Relaxed point defects in AlSc2Cu3O6 (R-3c)

Each is one defect in a periodic cell, named by the atoms that it adds and removes. Nearby atoms may have rearranged, and its site needn't be the most stable one. Unless it was free, the lattice is the bulk crystal's, which may come from another functional.

Sc in place of one O atom (Al8Cu24O47Sc17, charge +1), loosely relaxed in r2SCAN:
96
Lattice="-10.7258 0 0 -5.3629 -9.2888 0 -5.3629 -3.0963 11.2954" pbc="T T T"
Sc -7.986 -7.719 0.027
Sc -10.669 -3.141 0.017
Sc -13.348 -7.767 0.234
Sc -7.979 -1.518 0.167
O -8.972 -9.297 0.982
O -11.362 -7.829 0.979
O -8.833 -6.052 0.97
O -14.221 -6.042 1.005
O -11.713 -4.688 0.982
O -6.35 -4.609 0.957
O -8.833 -3.229 1.014
O -3.465 -3.226 0.97
O -6.018 -1.453 0.975
O -6.17 -7.739 1.144
O -11.531 -1.54 1.152
Sc -15.906 -9.275 2.155
Cu -13.472 -9.239 2.707
Cu -8.934 -9.342 2.815
Cu -11.477 -7.728 2.804
Cu -14.306 -6.199 2.819
Cu -8.978 -6.122 2.801
Cu -11.645 -4.714 2.815
Cu -6.295 -4.648 2.786
Cu -8.857 -3.07 2.83
Cu -3.547 -3.135 2.798
Cu -6.2 -1.518 2.794
Cu -6.655 -7.182 2.896
Cu -11.979 -2.091 2.909
O -14.322 -9.411 4.595
O -8.882 -9.415 4.639
O -11.56 -7.618 4.629
O -14.475 -6.193 4.632
O -9.109 -6.189 4.632
O -11.583 -4.775 4.646
O -6.233 -4.777 4.61
O -8.907 -2.978 4.649
O -3.514 -2.994 4.625
O -6.434 -1.543 4.61
O -6.212 -7.632 4.652
O -11.795 -1.568 4.682
Sc -10.756 -9.29 5.641
Sc -13.448 -7.76 5.576
Sc -8.075 -7.75 5.646
Al -10.757 -6.202 5.639
Al -5.392 -6.201 5.624
Sc -5.395 -3.101 5.59
Al -8.091 -1.542 5.606
Sc -16.111 -9.296 5.71
Sc -13.432 -4.659 5.682
Sc -8.075 -4.647 5.663
Sc -10.761 -3.11 5.675
Al -2.708 -1.559 5.651
O -15.067 -10.853 6.636
O -9.72 -10.85 6.581
O -12.627 -9.417 6.602
O -15.281 -7.608 6.629
O -9.93 -7.623 6.626
O -12.403 -6.22 6.631
O -7.03 -6.192 6.632
O -15.317 -4.774 6.583
O -9.934 -4.788 6.633
O -7.241 -2.961 6.611
O -17.993 -9.422 6.658
O -12.625 -2.988 6.684
Cu -9.713 -10.712 8.392
Cu -12.589 -9.305 8.44
Cu -9.754 -7.71 8.444
Cu -15.192 -4.83 8.395
Cu -9.88 -4.632 8.449
Cu -7.134 -2.998 8.439
Cu -15.079 -10.942 8.455
Cu -18.017 -9.331 8.492
Cu -15.106 -7.626 8.451
Cu -7.077 -6.264 8.464
Cu -12.527 -6.223 8.467
Cu -12.5 -3.026 8.532
O -9.783 -10.85 10.212
O -15.159 -4.638 10.212
O -15.164 -10.988 10.274
O -17.942 -9.209 10.323
O -12.535 -9.164 10.278
O -14.989 -7.73 10.279
O -9.622 -7.733 10.271
O -12.571 -6.267 10.307
O -7.152 -6.323 10.3
O -9.81 -4.494 10.267
O -6.891 -3.089 10.278
O -12.363 -3.082 10.384
Al -15.875 -3.097 10.754
Sc -16.049 -9.306 11.164
Sc -10.672 -9.245 11.249
Sc -10.682 -6.175 11.194
Al -18.72 -7.754 11.285
Al -13.358 -7.724 11.274
Sc -7.982 -4.66 11.281
Al -10.642 -3.094 11.283

Sc in place of one O atom (Al8Cu24O47Sc17, charge +3), loosely relaxed in r2SCAN:
96
Lattice="-10.7258 0 0 -5.3629 -9.2888 0 -5.3629 -3.0963 11.2954" pbc="T T T"
Sc -8.058 -7.776 0.017
Al -0.064 -0.062 0.007
Sc -13.36 -7.795 0.139
Sc -5.323 -3.159 0.064
Sc -10.669 -3.122 0.071
O -9.069 -9.364 0.982
O -11.456 -7.883 0.988
O -8.883 -6.098 0.973
O -11.756 -4.698 0.97
O -6.373 -4.735 0.987
O -8.791 -3.266 0.961
O -3.415 -3.254 0.988
O -11.574 -1.455 0.996
O -6.152 -1.482 0.973
O -6.142 -7.922 1.141
O -14.44 -6.446 1.323
Cu -14.08 -9.772 2.27
Cu -9.05 -9.395 2.819
Cu -7.137 -7.875 2.806
Cu -11.467 -7.795 2.82
Cu -9.01 -6.175 2.798
Cu -14.052 -5.301 2.821
Cu -11.642 -4.703 2.796
Cu -6.309 -4.699 2.809
Cu -8.765 -3.037 2.777
Cu -3.39 -2.938 2.807
Cu -11.707 -1.466 2.821
Cu -6.358 -1.454 2.796
Sc -15.267 -7.618 2.988
O -14.46 -9.04 4.314
O -6.169 -7.605 4.487
O -14.503 -6.2 4.51
O -11.543 -7.617 4.647
O -9.098 -6.178 4.627
O -11.562 -4.747 4.616
O -6.192 -4.741 4.629
O -8.843 -2.922 4.607
O -3.497 -2.92 4.64
O -11.785 -1.494 4.648
O -6.436 -1.505 4.636
O -8.916 -9.402 4.653
Sc -13.415 -7.72 5.614
Sc -8.078 -7.728 5.647
Al -10.74 -6.175 5.629
Al -5.381 -6.134 5.648
Sc -8.062 -4.634 5.642
Sc -10.734 -3.069 5.573
Sc -5.355 -3.066 5.612
Al -8.056 -10.805 5.67
Sc -16.104 -9.263 5.685
Sc -10.744 -9.269 5.714
Sc -13.403 -4.602 5.683
Al -8 -1.621 5.683
O -15.019 -10.789 6.558
O -12.686 -9.406 6.58
O -15.291 -7.557 6.596
O -12.39 -6.173 6.607
O -7.009 -6.194 6.584
O -15.264 -4.743 6.629
O -9.923 -4.735 6.604
O -7.201 -2.991 6.645
O -12.57 -2.947 6.637
O -9.701 -10.834 6.689
O -17.97 -9.374 6.658
O -9.905 -7.589 6.668
Cu -15.101 -10.912 8.413
Cu -12.676 -9.331 8.439
Cu -15.148 -7.628 8.437
Cu -12.443 -6.308 8.436
Cu -7.06 -6.277 8.413
Cu -9.933 -4.661 8.438
Cu -9.737 -11.02 8.54
Cu -18.043 -9.312 8.507
Cu -9.73 -7.695 8.507
Cu -15.256 -4.607 8.486
Cu -12.491 -3.002 8.477
Cu -7.073 -3.013 8.472
O -7.129 -6.318 10.242
O -15.228 -11.016 10.251
O -12.566 -9.246 10.283
O -15.024 -7.746 10.269
O -12.495 -6.416 10.267
O -9.913 -4.585 10.272
O -12.37 -3.093 10.316
O -6.995 -3.084 10.303
O -9.839 -11.094 10.418
O -18.023 -9.224 10.372
O -9.608 -7.823 10.366
O -15.24 -4.52 10.356
Sc -13.328 -4.739 11.128
Sc -10.703 -9.364 11.244
Sc -16.061 -9.328 11.178
Al -18.665 -7.669 11.188
Sc -8.038 -4.667 11.179
Al -13.373 -7.804 11.269
Al -10.705 -3.143 11.276

Sc in place of one O atom (Al8Cu24O47Sc17, charge +5), loosely relaxed in r2SCAN:
96
Lattice="-10.7258 0 0 -5.3629 -9.2888 0 -5.3629 -3.0963 11.2954" pbc="T T T"
Sc -8.104 -7.756 0.013
Sc -5.318 -3.161 0.124
Sc -10.66 -3.08 0.059
O -8.756 -3.232 0.927
O -9.131 -9.334 0.997
O -11.547 -7.855 0.967
O -8.887 -6.072 0.981
O -6.382 -4.742 1.002
O -11.75 -4.645 0.962
O -3.41 -3.249 0.994
O -6.276 -1.455 0.962
O -11.533 -1.387 0.984
O -6.174 -7.952 1.094
O -14.444 -6.641 1.355
Cu -13.849 -5.399 2.736
Cu -9.084 -9.38 2.825
Cu -7.121 -7.947 2.794
Cu -11.468 -7.716 2.802
Cu -9.007 -6.152 2.808
Cu -11.559 -4.675 2.787
Cu -6.332 -4.719 2.821
Cu -8.708 -3.327 2.758
Cu -3.387 -3 2.809
Cu -6.432 -1.466 2.791
Cu -11.643 -1.413 2.808
Sc -15.309 -7.511 3.076
Cu -9.014 -1.085 3.086
O -14.481 -8.934 4.253
O -6.184 -7.598 4.493
O -14.492 -6.172 4.489
O -8.903 -9.401 4.645
O -11.525 -7.609 4.635
O -9.085 -6.183 4.633
O -6.18 -4.752 4.631
O -11.527 -4.735 4.606
O -8.82 -2.94 4.581
O -3.477 -2.925 4.623
O -11.75 -1.485 4.631
O -6.44 -1.513 4.634
Al -8.046 -10.807 5.645
Sc -13.379 -7.694 5.627
Al -10.721 -6.171 5.63
Sc -10.721 -3.073 5.599
Sc -5.326 -3.073 5.589
Sc -16.113 -9.255 5.728
Sc -10.729 -9.266 5.704
Sc -8.08 -7.729 5.656
Al -5.371 -6.111 5.683
Sc -8.048 -4.66 5.661
Sc -13.387 -4.593 5.657
Al -7.945 -1.664 5.753
O -14.983 -10.787 6.542
O -17.958 -9.38 6.639
O -12.676 -9.402 6.571
O -15.268 -7.548 6.582
O -12.376 -6.161 6.59
O -6.997 -6.202 6.596
O -15.238 -4.732 6.636
O -9.907 -4.733 6.624
O -7.166 -3.028 6.639
O -12.557 -2.939 6.616
O -9.688 -10.835 6.67
O -9.902 -7.592 6.679
Cu -15.097 -10.89 8.411
Cu -12.679 -9.308 8.432
Cu -15.126 -7.614 8.426
Cu -12.397 -6.349 8.408
Cu -7.056 -6.211 8.421
Cu -7.148 -3.071 8.447
Cu -12.503 -2.989 8.448
Cu -9.731 -11.019 8.516
Cu -18.036 -9.264 8.47
Cu -9.741 -7.7 8.525
Cu -9.925 -4.666 8.466
Cu -15.233 -4.562 8.491
O -12.441 -6.47 10.234
O -7.121 -6.229 10.247
O -15.274 -10.985 10.254
O -12.572 -9.254 10.283
O -17.987 -9.125 10.323
O -15.018 -7.713 10.263
O -9.955 -4.587 10.311
O -12.399 -3.084 10.287
O -7.108 -3.084 10.262
O -9.869 -11.096 10.401
O -9.603 -7.827 10.4
O -15.222 -4.45 10.379
Sc -13.274 -4.817 10.961
Al -7.917 -7.585 11.145
Sc -18.691 -10.771 11.214
Sc -16.045 -9.284 11.207
Al -13.369 -7.813 11.248
Sc -8.09 -4.637 11.229
Al -5.559 -3.122 11.158
Sc -10.727 -9.362 11.268
Al -10.751 -3.116 11.282

Sc in place of one O atom (Al8Cu24O47Sc17, charge -1), loosely relaxed in r2SCAN:
96
Lattice="-10.7258 0 0 -5.3629 -9.2888 0 -5.3629 -3.0963 11.2954" pbc="T T T"
Sc -8.065 -7.696 0.04
Al -13.415 -4.658 0.007
Al -8.051 -4.627 0.008
Sc -13.349 -7.737 0.138
Sc -5.394 -6.151 0.066
Sc -10.753 -3.131 0.09
Sc -2.707 -1.598 0.054
Sc -7.983 -1.555 0.209
Sc -16.1 -9.296 0.772
O -9.063 -9.283 0.981
O -11.468 -7.839 0.973
O -14.238 -6.06 0.99
O -8.913 -6.035 0.973
O -11.774 -4.715 0.99
O -6.411 -4.589 1.021
O -8.875 -3.253 1.021
O -3.539 -3.261 1.019
O -6.088 -1.439 1.029
O -6.379 -7.553 1.167
O -11.757 -1.735 1.196
Cu -14.251 -9.298 2.646
Cu -8.974 -9.344 2.813
Cu -11.681 -7.805 2.817
Cu -14.284 -6.33 2.803
Cu -9.048 -6.094 2.811
Cu -11.61 -4.802 2.823
Cu -8.886 -2.981 2.834
Cu -6.232 -4.554 2.868
Cu -3.647 -3.106 2.869
Cu -6.307 -1.481 2.877
Cu -5.724 -8.072 2.974
Cu -11.169 -1.169 2.999
O -8.781 -9.376 4.621
O -11.552 -7.602 4.648
O -14.408 -6.287 4.615
O -9.076 -6.221 4.638
O -11.482 -4.768 4.649
O -8.917 -2.929 4.649
O -14.056 -9.393 4.675
O -6.244 -7.494 4.713
O -6.107 -4.683 4.698
O -3.58 -2.952 4.705
O -11.779 -1.699 4.731
O -6.346 -1.637 4.72
Sc -16.051 -9.292 5.396
Sc -10.688 -9.299 5.512
Sc -13.398 -4.652 5.484
Sc -8.02 -4.627 5.5
Al -13.38 -10.824 5.649
Al -16.068 -6.188 5.644
Sc -13.378 -7.773 5.732
Sc -8 -7.728 5.726
Al -10.703 -6.198 5.655
Al -13.382 -1.551 5.651
Sc -10.726 -3.091 5.787
Sc -5.335 -3.098 6.049
O -15.039 -10.776 6.634
O -9.612 -10.693 6.644
O -17.879 -9.416 6.632
O -15.268 -7.653 6.631
O -9.909 -7.631 6.643
O -15.141 -4.889 6.588
O -7.347 -2.996 6.643
O -12.476 -9.44 6.685
O -12.342 -6.158 6.653
O -7.002 -6.1 6.675
O -9.845 -4.8 6.65
O -12.642 -3.041 6.702
Cu -15.112 -10.889 8.448
Cu -15.142 -7.642 8.448
Cu -14.778 -5.016 8.44
Cu -9.562 -10.473 8.5
Cu -17.942 -9.305 8.453
Cu -12.498 -9.286 8.49
Cu -9.805 -7.749 8.463
Cu -12.494 -6.192 8.48
Cu -7.112 -6.168 8.49
Cu -9.813 -4.639 8.466
Cu -12.653 -3.139 8.535
Cu -7.519 -3.111 8.482
Al -5.256 -3.166 9.409
O -15.267 -10.977 10.269
O -17.974 -9.188 10.287
O -12.584 -9.135 10.308
O -15.047 -7.705 10.276
O -9.688 -7.747 10.293
O -12.603 -6.279 10.319
O -7.22 -6.329 10.312
O -9.909 -4.521 10.291
O -9.879 -11.011 10.422
O -12.425 -3.12 10.375
O -6.955 -3.112 10.357
O -15.223 -4.457 10.532
Sc -16.082 -9.283 11.199
Sc -10.718 -6.196 11.274
Al -10.709 -3.101 11.293

Sc in place of one O atom (Al8Cu24O47Sc17, charge -3), loosely relaxed in r2SCAN:
96
Lattice="-10.7258 0 0 -5.3629 -9.2888 0 -5.3629 -3.0963 11.2954" pbc="T T T"
Al -13.405 -4.66 0.016
Sc -5.33 -3.122 0.009
Al -5.315 -0.003 0.013
Sc -8.045 -7.679 0.098
Sc -10.707 -3.154 0.134
Sc -7.951 -1.573 0.139
Sc -13.276 -7.666 0.448
Sc -16.116 -9.31 0.911
O -8.994 -9.338 0.958
O -11.293 -7.829 1.024
O -8.906 -6.021 0.981
O -14.291 -5.925 1.033
O -11.746 -4.724 1.003
O -6.376 -4.639 0.974
O -8.836 -3.286 0.964
O -3.484 -3.209 0.967
O -6.06 -1.464 0.975
O -6.4 -7.532 1.217
O -11.774 -1.761 1.172
Cu -14.229 -9.291 2.706
Cu -8.874 -9.377 2.783
Cu -12.117 -7.991 2.828
Cu -14.212 -6.788 2.844
Cu -9.008 -6.091 2.814
Cu -11.649 -4.783 2.84
Cu -6.278 -4.683 2.807
Cu -3.475 -3.112 2.805
Cu -8.891 -2.541 2.773
Cu -6.641 -1.303 2.783
Cu -5.656 -8.072 3.049
Cu -11.031 -1.229 3.066
O -8.757 -9.368 4.594
O -11.466 -7.593 4.615
O -9.075 -6.216 4.64
O -6.166 -4.736 4.635
O -3.471 -3.008 4.631
O -6.406 -1.601 4.636
O -14.474 -6.087 4.669
O -11.531 -4.775 4.67
O -8.907 -2.975 4.667
O -14.162 -9.491 4.788
O -6.253 -7.507 4.763
O -11.777 -1.664 4.772
Sc -13.397 -7.744 5.414
Sc -16.065 -9.286 5.517
Sc -10.71 -9.292 5.452
Sc -8.048 -4.634 5.518
Al -10.716 -6.218 5.643
Sc -5.343 -3.077 5.644
Al -13.386 -1.561 5.648
Sc -8.013 -7.739 5.716
Al -16.08 -6.165 5.676
Sc -13.4 -4.661 5.657
Sc -10.723 -3.108 5.733
Al -8.026 -1.562 5.7
O -9.67 -10.79 6.458
O -12.48 -9.408 6.636
O -9.905 -7.652 6.634
O -15.226 -7.607 6.614
O -12.363 -6.221 6.627
O -9.87 -4.819 6.642
O -7.245 -3 6.635
O -15.046 -10.854 6.687
O -17.949 -9.426 6.684
O -7.017 -6.103 6.682
O -15.268 -4.764 6.685
O -12.628 -3.01 6.751
Cu -10.188 -10.304 8.221
Cu -9.811 -7.77 8.448
Cu -15.08 -7.631 8.426
Cu -12.513 -6.265 8.45
Cu -15.098 -10.967 8.48
Cu -18.064 -9.371 8.514
Cu -12.46 -9.277 8.46
Cu -7.093 -6.228 8.486
Cu -15.101 -4.94 8.512
Cu -9.839 -4.637 8.451
Cu -7.307 -2.989 8.475
Cu -12.569 -3.018 8.592
Al -5.089 -2.837 9.6
O -15.036 -7.729 10.25
O -15.211 -10.999 10.279
O -17.98 -9.215 10.349
O -12.604 -9.154 10.297
O -9.665 -7.72 10.263
O -7.164 -6.369 10.296
O -12.559 -6.308 10.285
O -9.889 -4.522 10.265
O -6.862 -3.049 10.347
O -15.225 -4.475 10.379
O -12.409 -3.053 10.438
O -20.435 -11.188 10.916
Sc -16.07 -9.31 11.182
Sc -8.016 -4.69 11.233
Sc -10.681 -9.314 11.273
Al -13.388 -7.74 11.283

Sc in place of one O atom (Al8Cu24O47Sc17, charge +2, atomic moments summing to 0.7 μB), loosely relaxed in r2SCAN:
96
Lattice="-10.7258 0 0 -5.3629 -9.2888 0 -5.3629 -3.0963 11.2954" pbc="T T T"
Al -0.057 -0.051 0.013
Sc -13.338 -7.781 0.139
Sc -5.325 -3.165 0.09
Sc -10.679 -3.12 0.085
Sc -8.065 -7.776 0.249
O -11.758 -4.708 0.95
O -9.105 -9.445 0.967
O -11.441 -7.871 0.979
O -8.955 -6.026 0.951
O -6.379 -4.746 0.99
O -8.797 -3.253 0.964
O -3.409 -3.248 0.974
O -6.167 -1.487 0.982
O -11.586 -1.448 0.986
O -6.018 -7.915 1.188
O -14.41 -6.404 1.29
Cu -14.034 -9.757 2.308
Cu -9.038 -9.37 2.823
Cu -11.456 -7.79 2.817
Cu -7.178 -7.811 2.813
Cu -9.03 -6.202 2.796
Cu -14.011 -5.305 2.817
Cu -11.61 -4.724 2.781
Cu -6.334 -4.727 2.815
Cu -8.773 -3.046 2.787
Cu -3.411 -2.931 2.801
Cu -11.733 -1.458 2.813
Cu -6.334 -1.453 2.816
Sc -15.262 -7.619 2.941
O -14.439 -9.059 4.308
O -6.079 -7.599 4.471
O -14.478 -6.191 4.503
O -11.526 -7.629 4.65
O -9.136 -6.097 4.643
O -11.574 -4.745 4.611
O -6.205 -4.747 4.637
O -8.831 -2.928 4.623
O -3.503 -2.942 4.643
O -11.792 -1.49 4.641
O -8.985 -9.477 4.68
O -6.436 -1.503 4.661
Sc -8.083 -7.733 5.427
Sc -13.399 -7.729 5.585
Al -10.741 -6.168 5.639
Al -5.378 -6.15 5.637
Sc -10.736 -3.064 5.551
Sc -5.364 -3.075 5.604
Al -8.066 -10.812 5.676
Sc -16.108 -9.258 5.689
Sc -13.407 -4.614 5.679
Sc -8.064 -4.646 5.703
Al -8 -1.624 5.699
Sc -10.737 -9.27 5.782
O -15.024 -10.79 6.567
O -12.697 -9.405 6.607
O -17.986 -9.345 6.616
O -15.262 -7.56 6.584
O -9.872 -7.576 6.64
O -12.388 -6.181 6.609
O -7.019 -6.248 6.553
O -15.273 -4.755 6.63
O -9.951 -4.709 6.62
O -12.569 -2.946 6.633
O -9.704 -10.871 6.713
O -7.198 -2.985 6.68
Cu -15.065 -10.922 8.433
Cu -15.129 -7.61 8.419
Cu -12.447 -6.313 8.441
Cu -7.074 -6.327 8.387
Cu -9.961 -4.662 8.442
Cu -12.7 -9.365 8.475
Cu -18.056 -9.272 8.466
Cu -9.705 -7.681 8.481
Cu -15.256 -4.614 8.488
Cu -12.49 -3.009 8.473
Cu -7.089 -2.954 8.515
Cu -9.726 -11.044 8.552
O -15.028 -7.708 10.244
O -7.131 -6.326 10.223
O -15.191 -11.033 10.275
O -12.592 -9.276 10.324
O -18.028 -9.219 10.335
O -9.616 -7.815 10.346
O -12.497 -6.418 10.274
O -9.941 -4.611 10.263
O -12.368 -3.095 10.313
O -9.813 -11.096 10.419
O -15.246 -4.513 10.359
O -7.004 -3.023 10.352
Sc -16.051 -9.33 11.105
Sc -13.334 -4.735 11.143
Sc -8.043 -4.655 11.127
Sc -10.708 -9.366 11.212
Al -18.673 -7.674 11.181
Al -13.385 -7.801 11.262
Al -10.706 -3.151 11.27

Sc in place of one O atom (Al8Cu24O47Sc17, charge +4, atomic moments summing to 0.6 μB), loosely relaxed in r2SCAN:
96
Lattice="-10.7258 0 0 -5.3629 -9.2888 0 -5.3629 -3.0963 11.2954" pbc="T T T"
Sc -13.36 -7.743 0.038
Sc -10.681 -3.107 0.046
Sc -5.335 -3.171 0.06
O -9.108 -9.346 0.986
O -11.517 -7.881 0.988
O -8.897 -6.099 0.973
O -11.771 -4.672 0.965
O -6.394 -4.734 0.992
O -8.807 -3.267 0.955
O -3.433 -3.263 0.988
O -6.192 -1.481 0.97
O -11.563 -1.423 0.979
O -6.194 -7.952 1.079
O -14.471 -6.558 1.362
Cu -14.118 -9.947 2.609
Cu -9.053 -9.376 2.82
Cu -7.088 -7.892 2.791
Cu -11.486 -7.762 2.82
Cu -9 -6.176 2.8
Cu -13.932 -5.345 2.779
Cu -11.594 -4.687 2.79
Cu -6.323 -4.713 2.813
Cu -8.777 -3.113 2.775
Cu -3.404 -2.969 2.805
Cu -6.355 -1.463 2.793
Cu -11.628 -1.426 2.81
Sc -15.252 -7.568 3.076
O -14.434 -9.028 4.312
O -6.153 -7.605 4.492
O -14.477 -6.197 4.507
O -8.894 -9.396 4.647
O -11.534 -7.608 4.649
O -9.082 -6.183 4.626
O -11.533 -4.739 4.611
O -6.169 -4.747 4.628
O -8.827 -2.924 4.6
O -3.479 -2.918 4.629
O -11.751 -1.485 4.638
O -6.422 -1.505 4.631
Al -10.718 -6.17 5.631
Sc -8.046 -4.641 5.635
Sc -10.714 -3.066 5.588
Sc -5.333 -3.068 5.607
Al -8.039 -10.803 5.653
Sc -16.099 -9.267 5.72
Sc -10.725 -9.266 5.703
Sc -13.381 -7.707 5.661
Sc -8.073 -7.722 5.656
Al -5.365 -6.118 5.669
Sc -13.382 -4.591 5.665
Al -7.973 -1.63 5.695
O -14.992 -10.786 6.559
O -12.662 -9.41 6.58
O -15.275 -7.551 6.594
O -12.371 -6.156 6.607
O -6.993 -6.193 6.586
O -15.237 -4.736 6.632
O -9.901 -4.733 6.61
O -7.18 -3 6.624
O -12.555 -2.94 6.627
O -9.684 -10.831 6.677
O -17.955 -9.374 6.65
O -9.894 -7.59 6.674
Cu -15.101 -10.906 8.416
Cu -12.673 -9.327 8.437
Cu -15.145 -7.624 8.436
Cu -12.439 -6.299 8.432
Cu -7.059 -6.245 8.413
Cu -9.924 -4.661 8.446
Cu -7.133 -3.043 8.438
Cu -9.729 -11.018 8.526
Cu -18.054 -9.302 8.493
Cu -9.737 -7.709 8.515
Cu -15.22 -4.585 8.488
Cu -12.511 -3.009 8.468
O -7.145 -6.28 10.24
O -15.278 -11.004 10.253
O -12.581 -9.243 10.282
O -15.041 -7.744 10.269
O -12.507 -6.424 10.261
O -9.938 -4.588 10.285
O -12.405 -3.103 10.314
O -7.079 -3.103 10.258
O -9.868 -11.101 10.409
O -18.029 -9.193 10.357
O -9.62 -7.841 10.381
O -15.238 -4.486 10.367
Sc -13.32 -4.777 11.112
Sc -16.073 -9.314 11.209
Al -7.943 -7.632 11.161
Sc -8.08 -4.658 11.218
Al -5.529 -3.146 11.198
Sc -13.459 -10.868 11.286
Sc -10.737 -9.371 11.274
Al -13.39 -7.811 11.263
Al -10.738 -3.137 11.276

Sc in place of one O atom (Al8Cu24O47Sc17, charge -2, atomic moments summing to 0.7 μB), loosely relaxed in r2SCAN:
96
Lattice="-10.7258 0 0 -5.3629 -9.2888 0 -5.3629 -3.0963 11.2954" pbc="T T T"
Al -13.422 -4.681 0.005
Al -8.044 -4.68 0.048
Al -5.369 -0.028 0.016
Sc -8.12 -7.732 0.091
Sc -5.361 -3.17 0.16
Sc -10.745 -3.13 0.272
Sc -13.303 -7.721 0.429
Sc -16.2 -9.321 0.783
O -9.099 -9.368 0.989
O -11.349 -7.823 1.04
O -14.318 -6.017 0.998
O -8.965 -6.033 1.013
O -11.787 -4.777 1.024
O -6.386 -4.753 0.976
O -3.495 -3.27 0.984
O -8.781 -3.214 1.007
O -6.223 -1.46 0.955
O -6.382 -7.54 1.141
O -11.89 -1.744 1.287
Cu -14.319 -9.244 2.736
Cu -8.973 -9.316 2.806
Cu -11.55 -7.745 2.849
Cu -14.379 -6.239 2.814
Cu -9.034 -6.125 2.846
Cu -11.628 -4.825 2.845
Cu -6.287 -4.801 2.8
Cu -3.492 -3.166 2.798
Cu -8.839 -2.923 2.831
Cu -6.49 -1.4 2.772
Cu -6.033 -7.747 2.944
Cu -11.121 -1.191 3.017
O -8.749 -9.333 4.607
O -14.419 -6.267 4.64
O -6.201 -4.771 4.625
O -3.472 -2.96 4.597
O -6.42 -1.565 4.603
O -14.135 -9.37 4.733
O -11.559 -7.558 4.66
O -9.055 -6.203 4.683
O -11.468 -4.745 4.664
O -8.884 -2.938 4.68
O -6.196 -7.561 4.765
O -11.739 -1.618 4.754
Sc -10.688 -9.284 5.438
Sc -16.047 -9.29 5.538
Sc -13.387 -4.637 5.502
Al -18.737 -10.832 5.64
Sc -8.027 -4.613 5.623
Sc -5.341 -3.085 5.65
Al -13.378 -10.817 5.665
Sc -13.382 -7.752 5.746
Al -16.073 -6.173 5.666
Al -10.697 -6.183 5.661
Sc -8.011 -7.727 5.772
Sc -10.725 -3.082 5.793
O -9.674 -10.78 6.454
O -15.234 -4.768 6.505
O -12.47 -9.419 6.645
O -9.923 -7.65 6.631
O -12.335 -6.147 6.643
O -15.009 -10.803 6.672
O -17.927 -9.425 6.679
O -15.252 -7.592 6.686
O -6.993 -6.122 6.699
O -9.861 -4.795 6.68
O -12.619 -3.006 6.663
O -7.203 -2.958 6.657
Cu -10.313 -10.362 8.228
Cu -14.402 -4.879 8.231
Cu -15.111 -10.917 8.478
Cu -18.055 -9.365 8.51
Cu -12.519 -9.311 8.48
Cu -9.855 -7.795 8.457
Cu -15.106 -7.532 8.506
Cu -12.413 -6.282 8.473
Cu -7.068 -6.307 8.512
Cu -9.939 -4.697 8.497
Cu -6.917 -2.762 8.531
Cu -12.736 -3.125 8.554
Al -15.309 -3.099 9.449
O -15.271 -11.006 10.281
O -18.018 -9.24 10.345
O -12.713 -9.196 10.305
O -15.061 -7.659 10.332
O -9.684 -7.718 10.279
O -12.491 -6.447 10.303
O -7.154 -6.384 10.334
O -9.97 -4.576 10.309
O -7.048 -3.072 10.425
O -12.396 -2.982 10.435
O -15.38 -4.471 10.707
O -20.406 -11.226 10.798
Sc -10.719 -9.383 11.021
Sc -13.352 -4.74 11.011
Sc -16.094 -9.283 11.126
Sc -8.069 -4.697 11.202

Sc in place of one Cu atom (Al8Cu23O48Sc17, charge +1, atomic moments summing to 0.7 μB), loosely relaxed in r2SCAN:
96
Lattice="-10.7258 0 0 -5.3629 -9.2888 0 -5.3629 -3.0963 11.2954" pbc="T T T"
Al -8.022 -4.654 0.026
Al -5.356 -0.026 0.017
Sc -13.399 -7.761 0.072
Sc -8.025 -7.782 0.148
Sc -10.714 -3.114 0.073
Sc -5.349 -3.114 0.072
O -14.434 -9.339 0.99
O -9.078 -9.344 1.008
O -11.514 -7.876 0.999
O -6.131 -7.864 0.993
O -14.247 -6.071 0.981
O -8.875 -6.061 0.99
O -11.75 -4.687 0.991
O -6.386 -4.702 0.982
O -8.837 -3.236 0.988
O -3.465 -3.228 0.994
O -11.552 -1.437 0.991
O -6.198 -1.433 1.001
Cu -14.35 -9.408 2.82
Cu -9.001 -9.399 2.838
Cu -11.472 -7.758 2.826
Cu -6.114 -7.728 2.821
Cu -14.363 -6.079 2.808
Cu -8.987 -6.078 2.824
Cu -6.302 -4.755 2.816
Cu -11.659 -4.733 2.822
Cu -8.819 -3.099 2.821
Cu -3.44 -3.098 2.824
Cu -11.662 -1.462 2.821
Cu -6.305 -1.436 2.832
O -6.148 -7.607 4.648
O -14.444 -6.133 4.638
O -6.202 -4.761 4.647
O -14.242 -9.423 4.653
O -8.891 -9.413 4.666
O -11.49 -7.621 4.653
O -9.072 -6.14 4.655
O -11.556 -4.763 4.652
O -8.835 -2.961 4.654
O -3.466 -2.966 4.654
O -11.755 -1.505 4.652
O -6.389 -1.486 4.667
Sc -13.387 -7.701 5.477
Al -13.39 -10.828 5.626
Al -8.034 -10.819 5.648
Sc -8.038 -7.722 5.564
Al -5.357 -6.166 5.629
Sc -10.717 -3.08 5.561
Sc -5.352 -3.076 5.568
Sc -16.091 -9.266 5.699
Al -10.712 -6.171 5.65
Sc -13.395 -4.62 5.724
Sc -8.032 -4.625 5.719
Sc -10.708 -9.27 5.751
O -9.672 -10.856 6.65
O -17.961 -9.38 6.639
O -15.216 -7.592 6.633
O -9.864 -7.574 6.65
O -12.365 -6.204 6.624
O -6.989 -6.205 6.639
O -15.284 -4.742 6.638
O -9.919 -4.731 6.645
O -12.544 -2.938 6.645
O -7.19 -2.937 6.643
O -15.027 -10.816 6.679
O -12.609 -9.359 6.677
Cu -15.255 -11.204 8.478
Cu -9.712 -10.982 8.473
Cu -17.991 -9.284 8.47
Sc -13.479 -9.237 8.475
Cu -9.719 -7.592 8.471
Cu -15.312 -7.338 8.463
Cu -12.493 -6.295 8.459
Cu -7.081 -6.297 8.468
Cu -15.309 -4.641 8.468
Cu -9.947 -4.641 8.473
Cu -12.435 -2.992 8.473
Cu -7.14 -2.996 8.482
O -15.016 -7.774 10.249
O -15.225 -10.99 10.309
O -9.866 -11.001 10.294
O -17.956 -9.196 10.301
O -12.598 -9.214 10.268
O -9.671 -7.724 10.293
O -12.551 -6.35 10.3
O -7.184 -6.349 10.296
O -15.278 -4.556 10.296
O -9.918 -4.546 10.303
O -12.351 -3.088 10.302
O -7.001 -3.088 10.316
Sc -16.088 -9.315 11.247
Sc -10.702 -9.308 11.202
Sc -13.392 -4.662 11.228
Sc -8.032 -4.668 11.226
Al -18.758 -7.759 11.294
Al -16.075 -3.118 11.291
